Relaxed structures from a DFT study of the reaction SiH4(g) + H* → SiH3* + H2(g) (exchange with a surface group; the molecule's Si atom gives one of its own H atoms to the leaving group, and takes the surface's) at a surface Si atom on H-covered Si(001)-2×1, with one P atom just under the site

They can include metastable forms and reference structures, such as a clean host or a free molecule. Learned potentials proposed many of the starting structures, and made any amorphous part.

A slab (H52PSi112, net moment 1 μB), relaxed in r2SCAN+rVV10 with the first 64 atoms held:
165
Lattice="15.3748 0 0 0 15.3748 0 0 0 27.5" pbc="T T F"
H 1.922 0.789 6
H 5.766 0.789 6
H 9.609 0.789 6
H 13.453 0.789 6
H 1.922 3.055 6
H 5.766 3.055 6
H 9.609 3.055 6
H 13.453 3.055 6
H 1.922 4.633 6
H 5.766 4.633 6
H 9.609 4.633 6
H 13.453 4.633 6
H 1.922 6.899 6
H 5.766 6.899 6
H 9.609 6.899 6
H 13.453 6.899 6
H 1.922 8.476 6
H 5.766 8.476 6
H 9.609 8.476 6
H 13.453 8.476 6
H 1.922 10.742 6
H 5.766 10.742 6
H 9.609 10.742 6
H 13.453 10.742 6
H 1.922 12.32 6
H 5.766 12.32 6
H 9.609 12.32 6
H 13.453 12.32 6
H 1.922 14.586 6
H 5.766 14.586 6
H 9.609 14.586 6
H 13.453 14.586 6
Si 1.922 1.922 6.968
Si 5.766 1.922 6.968
Si 9.609 1.922 6.968
Si 13.453 1.922 6.968
Si 1.922 5.766 6.968
Si 5.766 5.766 6.968
Si 9.609 5.766 6.968
Si 13.453 5.766 6.968
Si 1.922 9.609 6.968
Si 5.766 9.609 6.968
Si 9.609 9.609 6.968
Si 13.453 9.609 6.968
Si 1.922 13.453 6.968
Si 5.766 13.453 6.968
Si 9.609 13.453 6.968
Si 13.453 13.453 6.968
Si 0 1.922 8.327
Si 3.844 1.922 8.327
Si 7.687 1.922 8.327
Si 11.531 1.922 8.327
Si 0 5.766 8.327
Si 3.844 5.766 8.327
Si 7.687 5.766 8.327
Si 11.531 5.766 8.327
Si 0 9.609 8.327
Si 3.844 9.609 8.327
Si 7.687 9.609 8.327
Si 11.531 9.609 8.327
Si 0 13.453 8.327
Si 3.844 13.453 8.327
Si 7.687 13.453 8.327
Si 11.531 13.453 8.327
Si 3.872 -0.001 9.682
Si 7.654 -0.001 9.682
Si 11.562 -0.001 9.683
Si 15.337 0 9.684
Si 3.876 3.846 9.683
Si 7.659 3.842 9.673
Si 11.567 3.846 9.683
Si 15.346 3.844 9.684
Si 3.877 7.685 9.684
Si 7.658 7.69 9.674
Si 11.565 7.685 9.684
Si 15.346 7.687 9.684
Si 3.873 11.532 9.682
Si 7.654 11.532 9.683
Si 11.561 11.531 9.685
Si 15.338 11.531 9.686
Si 1.927 3.841 10.959
Si 9.604 3.819 10.951
Si 1.927 7.689 10.96
Si 9.602 7.713 10.953
Si 1.919 11.531 10.956
Si 9.606 11.543 10.957
Si 1.918 15.373 10.955
Si 9.608 15.364 10.953
Si 13.448 0 11.126
Si 5.779 3.826 11.112
Si 13.456 3.84 11.121
Si 5.779 7.707 11.116
Si 13.455 7.69 11.12
Si 5.763 11.54 11.117
Si 13.448 11.532 11.127
Si 5.762 15.363 11.115
Si 9.648 5.765 12.21
Si 1.918 1.918 12.27
Si 9.606 1.905 12.254
Si 1.955 5.764 12.27
Si 1.92 9.612 12.273
Si 9.602 9.626 12.26
Si 1.918 13.452 12.271
Si 9.607 13.455 12.268
Si 5.755 1.908 12.509
Si 13.446 1.924 12.528
Si 5.782 5.765 12.477
Si 13.469 5.765 12.508
Si 5.755 9.624 12.518
Si 13.445 9.606 12.526
Si 5.765 13.452 12.524
Si 13.444 13.455 12.526
P 7.846 5.763 13.632
Si 7.787 1.908 13.728
Si 11.429 5.765 13.748
Si 7.785 9.623 13.742
Si 0.108 1.922 13.765
Si 3.733 1.914 13.758
Si 11.403 1.916 13.756
Si 0.129 5.764 13.76
Si 3.773 5.764 13.787
Si 0.105 9.608 13.764
Si 3.732 9.616 13.767
Si 11.403 9.614 13.756
Si 0.103 13.454 13.761
Si 3.732 13.452 13.762
Si 7.797 13.457 13.758
Si 11.413 13.456 13.764
Si 8.393 3.864 14.846
Si 8.396 7.66 14.848
Si 10.785 3.849 14.935
Si 10.787 7.681 14.937
Si 0.716 -0.001 14.982
Si 8.402 0.008 14.97
Si 10.801 0.002 14.974
Si 0.732 3.843 14.98
Si 3.142 3.834 14.983
Si 0.727 7.686 14.978
Si 3.136 7.692 14.985
Si 0.709 11.532 14.979
Si 3.115 11.535 14.983
Si 8.412 11.534 14.964
Si 10.809 11.532 14.971
Si 3.124 15.371 14.982
H 7.749 4.094 16.172
H 7.757 7.409 16.172
H 5.81 9.618 16.328
H 0.183 0.001 16.377
H 3.662 0.002 16.375
H 7.85 0.018 16.357
H 11.342 0.013 16.366
H 3.675 3.827 16.378
H 0.203 3.851 16.377
H 11.25 3.876 16.353
H 0.199 7.677 16.375
H 3.658 7.689 16.383
H 11.254 7.652 16.354
H 0.176 11.53 16.374
H 3.637 11.538 16.382
H 11.346 11.523 16.364
H 7.876 11.552 16.358
Si 6.056 9.779 17.783
H 7.463 9.423 18.083
H 5.802 11.184 18.176
H 5.146 8.879 18.531

A slab (H52PSi112, net moment 1 μB), relaxed in r2SCAN+rVV10 with the first 64 atoms held:
165
Lattice="15.3748 0 0 0 15.3748 0 0 0 27.5" pbc="T T F"
H 1.922 0.789 6
H 5.766 0.789 6
H 9.609 0.789 6
H 13.453 0.789 6
H 1.922 3.055 6
H 5.766 3.055 6
H 9.609 3.055 6
H 13.453 3.055 6
H 1.922 4.633 6
H 5.766 4.633 6
H 9.609 4.633 6
H 13.453 4.633 6
H 1.922 6.899 6
H 5.766 6.899 6
H 9.609 6.899 6
H 13.453 6.899 6
H 1.922 8.476 6
H 5.766 8.476 6
H 9.609 8.476 6
H 13.453 8.476 6
H 1.922 10.742 6
H 5.766 10.742 6
H 9.609 10.742 6
H 13.453 10.742 6
H 1.922 12.32 6
H 5.766 12.32 6
H 9.609 12.32 6
H 13.453 12.32 6
H 1.922 14.586 6
H 5.766 14.586 6
H 9.609 14.586 6
H 13.453 14.586 6
Si 1.922 1.922 6.968
Si 5.766 1.922 6.968
Si 9.609 1.922 6.968
Si 13.453 1.922 6.968
Si 1.922 5.766 6.968
Si 5.766 5.766 6.968
Si 9.609 5.766 6.968
Si 13.453 5.766 6.968
Si 1.922 9.609 6.968
Si 5.766 9.609 6.968
Si 9.609 9.609 6.968
Si 13.453 9.609 6.968
Si 1.922 13.453 6.968
Si 5.766 13.453 6.968
Si 9.609 13.453 6.968
Si 13.453 13.453 6.968
Si 0 1.922 8.327
Si 3.844 1.922 8.327
Si 7.687 1.922 8.327
Si 11.531 1.922 8.327
Si 0 5.766 8.327
Si 3.844 5.766 8.327
Si 7.687 5.766 8.327
Si 11.531 5.766 8.327
Si 0 9.609 8.327
Si 3.844 9.609 8.327
Si 7.687 9.609 8.327
Si 11.531 9.609 8.327
Si 0 13.453 8.327
Si 3.844 13.453 8.327
Si 7.687 13.453 8.327
Si 11.531 13.453 8.327
Si 3.872 -0.001 9.682
Si 11.562 -0.001 9.683
Si 15.337 0 9.684
Si 3.877 3.846 9.683
Si 7.659 3.842 9.673
Si 11.566 3.846 9.683
Si 15.346 3.844 9.684
Si 3.876 7.685 9.684
Si 7.658 7.689 9.674
Si 11.564 7.685 9.684
Si 15.346 7.687 9.684
Si 3.873 11.532 9.682
Si 7.654 11.532 9.683
Si 11.561 11.532 9.684
Si 15.338 11.531 9.685
Si 7.654 15.373 9.682
Si 1.928 3.842 10.959
Si 9.603 3.82 10.952
Si 1.927 7.689 10.96
Si 9.602 7.712 10.953
Si 1.919 11.532 10.956
Si 9.606 11.543 10.957
Si 1.918 15.373 10.955
Si 9.608 15.364 10.953
Si 13.449 0 11.126
Si 5.779 3.826 11.112
Si 13.456 3.841 11.121
Si 5.779 7.706 11.116
Si 13.455 7.69 11.12
Si 5.763 11.54 11.117
Si 13.449 11.532 11.127
Si 5.762 15.363 11.115
Si 9.647 5.765 12.213
Si 1.919 1.918 12.27
Si 9.606 1.905 12.253
Si 1.955 5.765 12.27
Si 1.919 9.612 12.272
Si 9.603 9.626 12.258
Si 1.918 13.452 12.271
Si 9.607 13.455 12.268
Si 5.756 1.908 12.509
Si 13.447 1.924 12.527
Si 5.782 5.765 12.477
Si 13.469 5.765 12.508
Si 5.756 9.624 12.517
Si 13.445 9.606 12.525
Si 5.765 13.452 12.524
Si 13.444 13.455 12.525
P 7.845 5.763 13.635
Si 7.788 1.907 13.728
Si 11.429 5.765 13.75
Si 7.787 9.624 13.739
Si 0.108 1.922 13.765
Si 3.734 1.914 13.758
Si 11.403 1.916 13.755
Si 0.129 5.764 13.76
Si 3.774 5.764 13.786
Si 0.105 9.607 13.763
Si 3.732 9.616 13.765
Si 11.404 9.613 13.754
Si 0.102 13.455 13.761
Si 3.732 13.452 13.762
Si 7.797 13.457 13.759
Si 11.413 13.456 13.764
Si 8.395 3.86 14.847
Si 8.398 7.664 14.849
Si 10.785 3.847 14.936
Si 10.788 7.683 14.938
Si 0.716 -0.001 14.982
Si 8.403 0.008 14.97
Si 10.802 0.002 14.974
Si 0.732 3.843 14.98
Si 3.142 3.834 14.983
Si 0.728 7.687 14.978
Si 3.136 7.693 14.983
Si 0.708 11.532 14.978
Si 3.114 11.534 14.981
Si 8.413 11.532 14.963
Si 10.809 11.531 14.969
Si 3.124 15.371 14.982
H 7.751 4.089 16.173
H 7.76 7.416 16.174
H 5.81 9.604 16.31
H 0.182 0.001 16.376
H 3.661 0.002 16.375
H 7.85 0.018 16.357
H 11.344 0.015 16.365
H 3.675 3.827 16.378
H 0.203 3.851 16.377
H 11.253 3.873 16.353
H 0.203 7.679 16.376
H 3.659 7.692 16.381
H 11.257 7.657 16.355
H 0.176 11.53 16.373
H 3.635 11.535 16.381
H 7.879 11.545 16.357
H 11.345 11.521 16.363
Si 6.002 9.815 17.768
H 7.391 9.449 18.134
H 5.759 11.237 18.099
H 5.049 8.959 18.513

A slab (H52PSi112, net moment 1 μB), relaxed in r2SCAN+rVV10 with the first 64 atoms held:
165
Lattice="15.3748 0 0 0 15.3748 0 0 0 27.5" pbc="T T F"
H 1.922 0.789 6
H 5.766 0.789 6
H 9.609 0.789 6
H 13.453 0.789 6
H 1.922 3.055 6
H 5.766 3.055 6
H 9.609 3.055 6
H 13.453 3.055 6
H 1.922 4.633 6
H 5.766 4.633 6
H 9.609 4.633 6
H 13.453 4.633 6
H 1.922 6.899 6
H 5.766 6.899 6
H 9.609 6.899 6
H 13.453 6.899 6
H 1.922 8.476 6
H 5.766 8.476 6
H 9.609 8.476 6
H 13.453 8.476 6
H 1.922 10.742 6
H 5.766 10.742 6
H 9.609 10.742 6
H 13.453 10.742 6
H 1.922 12.32 6
H 5.766 12.32 6
H 9.609 12.32 6
H 13.453 12.32 6
H 1.922 14.586 6
H 5.766 14.586 6
H 9.609 14.586 6
H 13.453 14.586 6
Si 1.922 1.922 6.968
Si 5.766 1.922 6.968
Si 9.609 1.922 6.968
Si 13.453 1.922 6.968
Si 1.922 5.766 6.968
Si 5.766 5.766 6.968
Si 9.609 5.766 6.968
Si 13.453 5.766 6.968
Si 1.922 9.609 6.968
Si 5.766 9.609 6.968
Si 9.609 9.609 6.968
Si 13.453 9.609 6.968
Si 1.922 13.453 6.968
Si 5.766 13.453 6.968
Si 9.609 13.453 6.968
Si 13.453 13.453 6.968
Si 0 1.922 8.327
Si 3.844 1.922 8.327
Si 7.687 1.922 8.327
Si 11.531 1.922 8.327
Si 0 5.766 8.327
Si 3.844 5.766 8.327
Si 7.687 5.766 8.327
Si 11.531 5.766 8.327
Si 0 9.609 8.327
Si 3.844 9.609 8.327
Si 7.687 9.609 8.327
Si 11.531 9.609 8.327
Si 0 13.453 8.327
Si 3.844 13.453 8.327
Si 7.687 13.453 8.327
Si 11.531 13.453 8.327
Si 3.872 -0.002 9.682
Si 7.655 -0.002 9.682
Si 11.561 -0.001 9.685
Si 15.336 0 9.685
Si 3.876 3.846 9.683
Si 7.659 3.842 9.673
Si 11.567 3.846 9.684
Si 15.346 3.844 9.684
Si 3.876 7.685 9.683
Si 7.659 7.689 9.672
Si 11.566 7.685 9.684
Si 15.346 7.687 9.684
Si 3.872 11.533 9.681
Si 7.655 11.533 9.682
Si 11.562 11.532 9.684
Si 15.337 11.531 9.685
Si 1.927 3.842 10.959
Si 9.603 3.819 10.951
Si 1.926 7.689 10.96
Si 9.603 7.712 10.952
Si 1.919 11.533 10.955
Si 9.607 11.546 10.955
Si 1.917 15.373 10.955
Si 9.607 15.362 10.957
Si 5.779 3.825 11.111
Si 13.456 3.841 11.122
Si 5.779 7.704 11.112
Si 13.455 7.691 11.122
Si 5.763 11.542 11.114
Si 13.449 11.532 11.129
Si 5.763 15.364 11.115
Si 13.447 15.373 11.129
Si 9.647 5.764 12.211
Si 1.918 1.918 12.27
Si 9.606 1.905 12.256
Si 1.956 5.765 12.271
Si 1.918 9.612 12.27
Si 9.606 9.628 12.252
Si 1.917 13.453 12.271
Si 9.604 13.453 12.273
Si 5.756 1.908 12.509
Si 13.446 1.924 12.53
Si 5.782 5.764 12.476
Si 13.469 5.766 12.51
Si 5.755 9.624 12.508
Si 13.446 9.607 12.529
Si 5.767 13.452 12.524
Si 13.443 13.453 12.531
P 7.845 5.764 13.633
Si 7.786 1.909 13.73
Si 11.427 5.765 13.748
Si 7.787 9.626 13.725
Si 0.108 1.922 13.766
Si 3.733 1.914 13.757
Si 11.402 1.917 13.759
Si 0.131 5.765 13.762
Si 3.775 5.765 13.787
Si 0.108 9.609 13.766
Si 3.733 9.617 13.757
Si 11.401 9.616 13.756
Si 0.104 13.453 13.764
Si 3.733 13.452 13.759
Si 7.794 13.452 13.766
Si 11.41 13.452 13.77
Si 8.392 3.865 14.85
Si 8.393 7.668 14.839
Si 10.784 3.85 14.938
Si 10.786 7.682 14.935
Si 0.717 -0.001 14.982
Si 8.4 0.008 14.972
Si 10.8 0.002 14.976
Si 0.733 3.843 14.981
Si 3.143 3.834 14.983
Si 0.734 7.688 14.981
Si 3.144 7.696 14.983
Si 0.717 11.532 14.982
Si 3.125 11.534 14.981
Si 8.399 11.523 14.974
Si 10.799 11.528 14.977
Si 3.125 15.371 14.981
H 7.747 4.096 16.175
H 7.721 7.438 16.151
H 11.271 7.655 16.346
H 0.185 0.001 16.378
H 3.663 0.002 16.374
H 7.849 0.021 16.36
H 11.34 0.014 16.369
H 3.676 3.827 16.378
H 0.205 3.851 16.378
H 11.251 3.879 16.356
H 0.206 7.679 16.378
H 3.677 7.704 16.378
H 0.185 11.529 16.378
H 3.664 11.529 16.374
H 7.845 11.507 16.36
H 11.339 11.515 16.369
H 9.423 6.274 18.11
H 9.302 8.69 18.156
Si 8.916 7.446 18.864
H 7.44 7.37 18.96
H 9.502 7.448 20.226

A slab (H50PSi112, net moment 1 μB), relaxed in r2SCAN+rVV10 with the first 64 atoms held:
163
Lattice="15.3748 0 0 0 15.3748 0 0 0 27.5" pbc="T T F"
H 1.922 0.789 6
H 5.766 0.789 6
H 9.609 0.789 6
H 13.453 0.789 6
H 1.922 3.055 6
H 5.766 3.055 6
H 9.609 3.055 6
H 13.453 3.055 6
H 1.922 4.633 6
H 5.766 4.633 6
H 9.609 4.633 6
H 13.453 4.633 6
H 1.922 6.899 6
H 5.766 6.899 6
H 9.609 6.899 6
H 13.453 6.899 6
H 1.922 8.476 6
H 5.766 8.476 6
H 9.609 8.476 6
H 13.453 8.476 6
H 1.922 10.742 6
H 5.766 10.742 6
H 9.609 10.742 6
H 13.453 10.742 6
H 1.922 12.32 6
H 5.766 12.32 6
H 9.609 12.32 6
H 13.453 12.32 6
H 1.922 14.586 6
H 5.766 14.586 6
H 9.609 14.586 6
H 13.453 14.586 6
Si 1.922 1.922 6.968
Si 5.766 1.922 6.968
Si 9.609 1.922 6.968
Si 13.453 1.922 6.968
Si 1.922 5.766 6.968
Si 5.766 5.766 6.968
Si 9.609 5.766 6.968
Si 13.453 5.766 6.968
Si 1.922 9.609 6.968
Si 5.766 9.609 6.968
Si 9.609 9.609 6.968
Si 13.453 9.609 6.968
Si 1.922 13.453 6.968
Si 5.766 13.453 6.968
Si 9.609 13.453 6.968
Si 13.453 13.453 6.968
Si 0 1.922 8.327
Si 3.844 1.922 8.327
Si 7.687 1.922 8.327
Si 11.531 1.922 8.327
Si 0 5.766 8.327
Si 3.844 5.766 8.327
Si 7.687 5.766 8.327
Si 11.531 5.766 8.327
Si 0 9.609 8.327
Si 3.844 9.609 8.327
Si 7.687 9.609 8.327
Si 11.531 9.609 8.327
Si 0 13.453 8.327
Si 3.844 13.453 8.327
Si 7.687 13.453 8.327
Si 11.531 13.453 8.327
Si 11.562 -0.001 9.684
Si 15.337 0 9.685
Si 3.877 3.846 9.683
Si 7.659 3.843 9.673
Si 11.567 3.846 9.684
Si 15.347 3.845 9.685
Si 3.876 7.685 9.684
Si 7.658 7.689 9.673
Si 11.566 7.684 9.684
Si 15.346 7.686 9.684
Si 3.873 11.533 9.681
Si 7.655 11.533 9.682
Si 11.563 11.533 9.683
Si 15.338 11.531 9.685
Si 3.872 15.373 9.682
Si 7.655 15.373 9.682
Si 1.917 -0.001 10.955
Si 1.928 3.843 10.961
Si 9.604 3.821 10.951
Si 1.927 7.689 10.96
Si 9.603 7.709 10.953
Si 1.919 11.533 10.954
Si 9.607 11.545 10.954
Si 9.608 15.361 10.955
Si 5.779 3.828 11.113
Si 13.455 3.842 11.123
Si 5.778 7.702 11.113
Si 13.455 7.69 11.122
Si 5.763 11.541 11.116
Si 13.449 11.534 11.127
Si 5.762 15.363 11.115
Si 13.448 15.373 11.129
Si 9.646 5.763 12.218
Si 1.919 1.919 12.27
Si 9.607 1.905 12.253
Si 1.957 5.766 12.274
Si 1.918 9.613 12.269
Si 9.607 9.627 12.251
Si 1.917 13.453 12.271
Si 9.604 13.452 12.274
Si 5.755 1.908 12.508
Si 13.447 1.924 12.529
Si 5.782 5.765 12.48
Si 13.467 5.766 12.511
Si 5.756 9.621 12.51
Si 13.445 9.608 12.527
Si 5.766 13.452 12.524
Si 13.443 13.453 12.53
P 7.845 5.762 13.64
Si 7.787 1.904 13.724
Si 7.791 9.619 13.725
Si 0.109 1.923 13.766
Si 3.734 1.916 13.758
Si 11.403 1.916 13.757
Si 0.129 5.765 13.762
Si 3.775 5.768 13.794
Si 11.427 5.766 13.756
Si 0.106 9.611 13.763
Si 3.733 9.617 13.758
Si 11.401 9.616 13.755
Si 7.793 13.45 13.766
Si 0.104 13.453 13.764
Si 3.733 13.453 13.76
Si 11.41 13.452 13.77
Si 8.395 3.855 14.846
Si 10.784 3.845 14.94
Si 8.385 7.67 14.872
Si 10.778 7.689 14.938
Si 0.717 -0.001 14.983
Si 8.4 0.006 14.971
Si 10.8 0.002 14.976
Si 0.733 3.844 14.982
Si 3.143 3.835 14.986
Si 0.726 7.689 14.978
Si 3.134 7.7 14.985
Si 0.716 11.532 14.982
Si 3.125 11.535 14.981
Si 8.397 11.518 14.972
Si 10.797 11.528 14.977
Si 3.126 15.372 14.981
H 7.748 4.078 16.172
H 0.185 0.002 16.378
H 3.663 0.002 16.374
H 7.849 0.023 16.359
H 11.34 0.015 16.368
H 3.676 3.825 16.381
H 0.204 3.852 16.378
H 11.25 3.871 16.359
H 0.198 7.681 16.375
H 3.65 7.716 16.386
H 11.249 7.662 16.355
H 0.184 11.529 16.377
H 3.663 11.529 16.374
H 7.844 11.506 16.359
H 11.338 11.515 16.369
H 6.052 6.613 16.721
Si 7.343 7.319 16.941
H 7.079 8.625 17.596
H 8.193 6.49 17.833
